Relaxed surfaces of Hf3C2Au2 (R-3m)

Miller indices refer to the conventional cell with roughly a = 3.3 Å, c = 34.9 Å. A slab's termination, or an adsorbate's site, needn't be the most stable one. Unless it was free, the lattice is the bulk crystal's, which may come from another functional.

A (0001) slab (2 Au, 2 C and 3 Hf atoms), relaxed in r2SCAN:
7
Lattice="3.3227 0 0 -1.6613 2.8775 0 0 0 24.3306" pbc="T T F"
Au 0 0 7.55
Hf 0 1.918 9.634
C 1.661 0.959 10.78
Hf 0 0 12.165
C 0 1.918 13.551
Hf 1.661 0.959 14.697
Au 0 0 16.781
